Relaxed surfaces of Y3VO6 (Cmc21)

Miller indices refer to the conventional cell with roughly a = 8.9 Å, b = 11.2 Å, c = 5.4 Å. A slab's termination, or an adsorbate's site, needn't be the most stable one. Unless it was free, the lattice is the bulk crystal's, which may come from another functional.

A (110) slab with H added as an adsorbate (HO24V4Y12, net moment 9 μB), relaxed in r2SCAN+U with the first 12 atoms held:
41
Lattice="5.4668 0 0 0 7.0909 0 0 0 28.5712" pbc="T T F"
O 1.103 5.569 6.592
O 1.211 1.678 6.843
Y 0.309 3.59 6.892
V 0.336 0.086 7.286
O 3.979 0.206 7.649
O 4.09 3.57 8.163
Y 2.79 5.497 8.256
O 1.409 3.763 8.701
Y 2.623 1.816 8.816
O 1.319 6.996 9.017
O 4.028 5.672 10.115
Y 5.329 3.644 10.285
O 4.061 1.848 10.504
Y 0.043 0.177 10.815
O 1.343 1.99 10.843
O 1.134 5.368 11.57
V 3.027 5.432 11.739
O 4 3.975 12.446
Y 2.842 1.891 12.461
O 4.015 6.873 12.532
O 1.24 0.43 13.678
O 1.306 3.296 13.679
Y 0.115 5.358 13.686
V 0.279 1.869 14.452
O 3.851 1.857 14.586
O 4.054 5.47 15.291
Y 2.772 3.675 15.45
O 1.302 5.345 15.643
Y 2.589 0.086 15.747
O 1.259 2.04 16.099
O 4.156 0.3 17.297
O 4.002 3.473 17.338
Y 5.256 5.467 17.305
Y 0.174 1.748 18.034
O 1.437 6.964 17.963
O 0.915 3.914 18.909
V 3.089 0.215 19.018
Y 3.126 3.585 19.266
O 3.944 5.545 19.352
H 0.437 4.433 19.574
O 4.125 1.741 19.701

A (110) slab with H added as an adsorbate (HO24V4Y12, net moment 7 μB), relaxed in r2SCAN+U with the first 12 atoms held:
41
Lattice="5.4668 0 0 0 7.0909 0 0 0 28.5712" pbc="T T F"
O 1.103 5.569 6.592
O 1.211 1.678 6.843
Y 0.309 3.59 6.892
V 0.336 0.086 7.286
O 3.979 0.206 7.649
O 4.09 3.57 8.163
Y 2.79 5.497 8.256
O 1.409 3.763 8.701
Y 2.623 1.816 8.816
O 1.319 6.996 9.017
O 4.028 5.672 10.115
Y 5.329 3.644 10.285
O 4.077 1.812 10.518
O 1.36 2.007 10.829
Y 0.082 0.18 10.867
O 1.129 5.292 11.533
V 3.019 5.42 11.718
O 4.033 3.946 12.369
Y 2.84 1.918 12.451
O 3.979 6.827 12.595
O 1.174 0.415 13.397
Y 0.091 5.254 13.605
O 1.336 3.265 13.726
V 0.263 1.797 14.297
O 3.843 1.852 14.651
O 4.097 5.29 15.348
O 1.341 5.393 15.435
Y 2.717 0.001 15.61
Y 2.651 3.587 15.714
O 1.248 1.727 15.924
Y 5.461 5.361 17.143
O 4.146 0.205 17.429
O 4.229 3.459 17.584
O 1.475 3.784 17.786
O 1.574 6.864 17.764
Y 0.336 1.756 17.918
V 2.987 0.174 18.954
Y 2.955 3.552 19.251
O 1.921 1.629 19.495
H 4.271 1.5 19.607
O 3.295 5.764 19.731

A (110) slab with H added as an adsorbate (HO24V4Y12, net moment 9 μB), relaxed in r2SCAN+U with the first 12 atoms held:
41
Lattice="5.4668 0 0 0 7.0909 0 0 0 28.5712" pbc="T T F"
O 1.103 5.569 6.592
O 1.211 1.678 6.843
Y 0.309 3.59 6.892
V 0.336 0.086 7.286
O 3.979 0.206 7.649
O 4.09 3.57 8.163
Y 2.79 5.497 8.256
O 1.409 3.763 8.701
Y 2.623 1.816 8.816
O 1.319 6.996 9.017
O 4.028 5.672 10.115
Y 5.329 3.644 10.285
O 4.084 1.777 10.519
O 1.355 2.006 10.813
Y 0.104 0.165 10.898
O 1.134 5.25 11.522
V 3.017 5.427 11.712
O 4.04 3.938 12.302
Y 2.844 1.966 12.413
O 3.939 6.797 12.697
O 1.195 0.362 13.32
Y 0.104 5.147 13.628
O 1.314 3.209 13.737
V 0.272 1.712 14.313
O 3.854 1.881 14.555
O 4.076 5.119 15.215
Y 2.83 6.975 15.186
O 1.337 5.371 15.541
Y 2.57 3.485 15.752
O 1.247 1.498 15.916
O 3.974 0.087 17.09
Y 5.352 5.319 17.208
O 4.085 3.464 17.4
Y 5.422 1.65 17.819
O 1.334 3.545 17.932
O 1.015 6.893 18.481
V 2.839 7.068 18.794
Y 3.027 3.533 19.217
O 3.878 1.641 19.502
O 4.161 5.487 19.499
H 4.916 5.886 19.947

A (110) slab with H added as an adsorbate (HO24V4Y12, net moment 9 μB), relaxed in r2SCAN+U with the first 12 atoms held:
41
Lattice="5.4668 0 0 0 7.0909 0 0 0 28.5712" pbc="T T F"
O 1.103 5.569 6.592
O 1.211 1.678 6.843
Y 0.309 3.59 6.892
V 0.336 0.086 7.286
O 3.979 0.206 7.649
O 4.09 3.57 8.163
Y 2.79 5.497 8.256
O 1.409 3.763 8.701
Y 2.623 1.816 8.816
O 1.319 6.996 9.017
O 4.028 5.672 10.115
Y 5.329 3.644 10.285
O 4.084 1.772 10.514
O 1.354 2.01 10.814
Y 0.102 0.164 10.89
O 1.132 5.252 11.52
V 3.017 5.427 11.714
O 4.04 3.936 12.301
Y 2.847 1.973 12.408
O 3.932 6.793 12.696
O 1.192 0.352 13.335
Y 0.111 5.168 13.628
O 1.306 3.208 13.738
V 0.276 1.715 14.315
O 3.857 1.88 14.541
O 4.076 5.131 15.224
Y 2.832 6.984 15.198
O 1.337 5.373 15.531
Y 2.577 3.488 15.744
O 1.27 1.494 15.914
O 3.987 0.096 17.124
Y 5.349 5.298 17.204
O 4.103 3.406 17.384
Y 0.045 1.638 17.836
O 1.338 3.585 17.89
O 1.074 6.814 18.452
V 2.847 0.12 18.799
Y 3.025 3.437 19.187
O 4.013 1.618 19.547
O 4.034 5.456 19.463
H 4.757 5.829 19.979
